Relaxed surfaces of Cs8Pb7SnO12 (Pm)

Miller indices refer to the conventional cell with roughly a = 14.0 Å, b = 6.3 Å, c = 9.2 Å, beta = 90.0°. A slab's termination, or an adsorbate's site, needn't be the most stable one. Unless it was free, the lattice is the bulk crystal's, which may come from another functional.

A (110) slab (24 Cs, 36 O, 21 Pb and 3 Sn atoms), relaxed in r2SCAN with the first 40 atoms held:
84
Lattice="9.224 0 0 0.1717 15.4892 0 0 0 33.5177" pbc="T T F"
O 0.466 14.637 12.927
Cs 4.379 7.142 13.039
Pb 7.575 15.071 13.122
Cs 3.268 15.46 13.296
O 2.489 12.635 13.703
O 2.442 4.841 13.763
O 7.059 5.403 13.972
O 7.073 13.188 14.041
Cs 7.865 10.373 14.488
Pb 2.897 10.703 14.636
Cs 8.993 3.124 14.71
O 5.01 11.047 14.79
Pb 3.892 3.795 15.011
Pb 5.622 12.951 15.644
O 4.521 5.693 15.862
Cs 0.557 13.603 15.936
Pb 6.648 6.015 16.006
Cs 1.713 6.404 16.18
O 2.442 3.559 16.621
O 2.489 11.292 16.699
O 7.059 4.089 16.902
O 7.073 11.912 16.887
Cs 6.327 1.286 17.358
Pb 2.036 1.635 17.515
Cs 5.229 9.565 17.598
O 9.133 1.955 17.658
Sn 1.167 10.282 17.919
Pb 8.512 3.862 18.513
O 0.466 12.045 18.71
Cs 4.379 4.549 18.821
Pb 7.575 12.479 18.904
Cs 3.268 12.868 19.078
O 2.442 2.248 19.546
O 2.489 10.043 19.485
O 7.059 2.811 19.754
O 7.073 10.596 19.823
Cs 7.865 7.78 20.27
Pb 2.897 8.11 20.418
Cs 8.993 0.532 20.492
O 5.01 8.455 20.572
Cs 7.624 12.651 8.413
O 7.548 15.4 8.416
Cs 8.637 5.646 8.756
Pb 2.94 13.152 8.901
O 4.945 13.536 9.006
O 8.328 8.263 9.157
Pb 4.736 6.126 9.493
O 4.762 8.225 9.499
Pb 5.702 0.073 9.605
Cs 0.225 0.569 10.044
Cs 1.814 8.789 10.033
Pb 6.745 8.731 10.406
O 2.933 6.029 10.771
O 2.495 13.73 10.9
O 6.543 6.444 11.06
O 7.012 14.474 11.171
Pb 2.083 4.221 11.682
O 9.141 4.655 11.668
Cs 6.334 3.543 11.798
Cs 5.263 12.2 11.843
Sn 1.103 12.821 12.18
Pb 8.286 6.466 12.51
Pb 3.677 1.194 21.002
Pb 5.566 10.395 21.407
Cs 0.569 11.012 21.702
Pb 6.705 3.423 21.839
Cs 1.712 4.128 21.756
O 4.538 2.992 21.855
O 2.454 8.852 22.368
O 1.945 1.191 22.471
O 7.559 1.615 22.764
O 7.076 9.434 22.759
Pb 2.325 14.392 23.092
Cs 5.053 7.021 23.428
Cs 6.624 14.369 23.477
Sn 1.398 7.714 23.768
Pb 0.143 1.495 24.036
O 0.339 14.881 24.003
O 3.908 14.84 24.348
O 0.453 9.508 24.464
Cs 4.032 1.986 24.753
Pb 7.652 9.769 24.753
O 2.936 7.736 24.988
Cs 3.086 10.473 25.188

A (11-2) slab (40 Cs, 60 O, 35 Pb and 5 Sn atoms), relaxed in r2SCAN with the first 56 atoms held:
140
Lattice="15.4902 0 0 5.0823 14.8281 0 0 0 36.2358" pbc="T T F"
O 17.507 13.012 14.724
Cs 7.093 5.255 15.248
O 8.145 2.372 15.284
Pb 8.205 9.032 15.274
O 15.85 2.381 15.383
O 10.133 10.028 15.523
O 17.829 9.957 15.516
Sn 10.358 12.079 15.469
Cs 5.338 1.509 15.647
O 3.214 7.025 15.816
Pb 16.799 8.069 15.875
Pb 10.033 2.788 16.235
Cs 13.671 14.03 16.207
Cs 14.318 4.697 16.326
Cs 12.967 9.878 16.36
Cs 13.593 0.579 16.45
Pb 17.211 11.791 16.475
Pb 10.484 6.556 16.748
O 8.573 7.592 16.822
Cs 6.486 13.067 17.017
O 9.461 4.671 17.111
O 1.639 4.614 17.157
Pb 1.427 2.447 17.284
O 11.382 12.21 17.256
O 19.14 12.246 17.334
Pb 3.56 5.583 17.382
Cs 4.661 9.326 17.459
O 9.623 1.613 18.01
O 15.017 2.712 18.321
Cs 9.686 9.782 18.845
O 10.737 6.9 18.881
Pb 10.798 13.56 18.87
O 2.952 6.908 18.98
Sn 7.868 1.779 19.066
O 20.421 14.484 19.112
O 12.726 14.556 19.12
Cs 7.93 6.036 19.244
O 5.806 11.552 19.413
Pb 19.391 12.597 19.472
Cs 11.181 3.73 19.804
Pb 12.625 7.316 19.831
Cs 16.91 9.225 19.922
Cs 16.185 5.106 20.047
Cs 15.559 14.405 19.957
Pb 14.721 1.49 20.071
Pb 13.076 11.084 20.345
O 11.165 12.12 20.419
Cs 3.996 2.766 20.614
O 12.053 9.199 20.708
O 4.231 9.142 20.754
O 1.16 1.946 20.931
O 8.892 1.909 20.852
Pb 4.019 6.975 20.881
Pb 6.152 10.111 20.978
Cs 7.253 13.853 21.056
O 12.215 6.14 21.606
Cs 15.445 9.244 8.417
O 16.401 6.691 8.817
Pb 9.28 8.79 9.06
Cs 13.879 5.586 9.286
Cs 1.7 3.807 9.594
Pb 9.767 12.591 9.669
O 14.609 2.901 10.027
Pb 18.993 11.148 10.07
Cs 0.303 0.013 10.295
O 9.157 10.448 10.268
O 8.008 13.563 10.282
O 17.611 9.652 10.359
Pb 17.091 7.289 10.701
O 9.286 7.447 10.705
O 15.05 8.139 11.134
Pb 5.862 4.5 11.513
O 18.585 12.271 11.825
O 10.537 12.739 11.768
Cs 4.295 0.667 11.901
O 15.45 5.265 11.961
Sn 7.677 7.668 11.974
Pb 14.551 3.193 12.098
O 7.469 5.605 12.242
O 1.082 2.226 12.306
Cs 7.667 11.798 12.39
Cs 12.044 0.036 12.477
Cs 11.086 9.638 12.524
Cs 10.418 5.454 12.596
Pb 12.477 13.104 12.595
Cs 16.059 10.606 12.745
Pb 14.564 7.022 12.892
O 6.035 3.064 13.018
Pb 7.992 1.943 13.164
Cs 3.87 8.603 13.417
O 6.879 0.165 13.6
O 8.872 7.747 13.627
O 19.789 14.72 13.56
O 16.464 7.659 13.779
Cs 2.113 4.701 13.901
Pb 19.469 12.574 13.86
Pb 1.127 0.889 13.983
O 12.113 11.911 14.409
O 17.604 7.251 21.927
Pb 8.17 3.403 22.295
O 13.384 11.469 22.444
Cs 12.237 14.372 22.411
Sn 10.397 6.436 22.517
O 2.432 4.179 22.638
O 5.494 11.383 22.631
O 10.103 4.408 22.734
Cs 10.475 10.508 22.769
Pb 1.324 2.384 23.052
O 3.279 1.273 23.209
Cs 13.799 8.472 23.408
Pb 15.24 12.063 23.422
Cs 12.803 4.169 23.735
Pb 17.351 6.022 23.712
Cs 18.743 9.538 23.659
Cs 19.489 13.685 23.68
Cs 6.726 7.366 23.872
O 8.209 2.058 23.958
O 6.934 13.58 24.08
Pb 10.224 1.096 24.266
O 14.43 13.864 24.309
Cs 4.972 3.668 24.373
O 3.835 6.45 24.449
O 11.299 6.753 24.399
Pb 6.698 11.389 24.426
Pb 8.514 14.716 24.775
O 14.645 10.902 25.136
Sn 12.707 11.514 25.664
O 4.914 11.743 25.66
O 12.288 9.361 25.921
O 6.343 5.617 25.979
O 5.236 8.764 25.975
Cs 8.886 4.179 26.07
Pb 10.892 7.849 26.171
O 10.009 1.304 26.339
Cs 7.435 0.253 26.512
Pb 4.588 6.618 26.555
Cs 15.82 13.454 27.046
Pb 4.726 10.338 27.213
O 13.338 12.096 27.446
Cs 14.529 9.662 27.841
